Relaxed crystal structures

Cs2In2Sb3 (P21/c), relaxed in r2SCAN+rVV10:
{"group": "P2_1/c", "cell": {"a": 15.911, "b": 7.591, "c": 18.007, "beta": 90.78}, "sites": [["Cs", "4e", 0.0547, 0.0533, 0.0984], ["Cs", "4e", 0.1522, 0.5361, 0.0196], ["Cs", "4e", 0.3602, 0.0188, 0.0066], ["Cs", "4e", 0.4252, 0.5307, 0.1069], ["In", "4e", 0.0941, 0.7407, 0.2596], ["In", "4e", 0.1847, 0.2214, 0.3256], ["In", "4e", 0.3195, 0.7345, 0.3183], ["In", "4e", 0.4067, 0.2106, 0.2691], ["Sb", "4e", 0.0247, 0.0449, 0.3331], ["Sb", "4e", 0.1747, 0.5661, 0.3836], ["Sb", "4e", 0.2463, 0.6673, 0.6767], ["Sb", "4e", 0.2541, 0.2093, 0.18], ["Sb", "4e", 0.3336, 0.0553, 0.3981], ["Sb", "4e", 0.4735, 0.5378, 0.324]]}
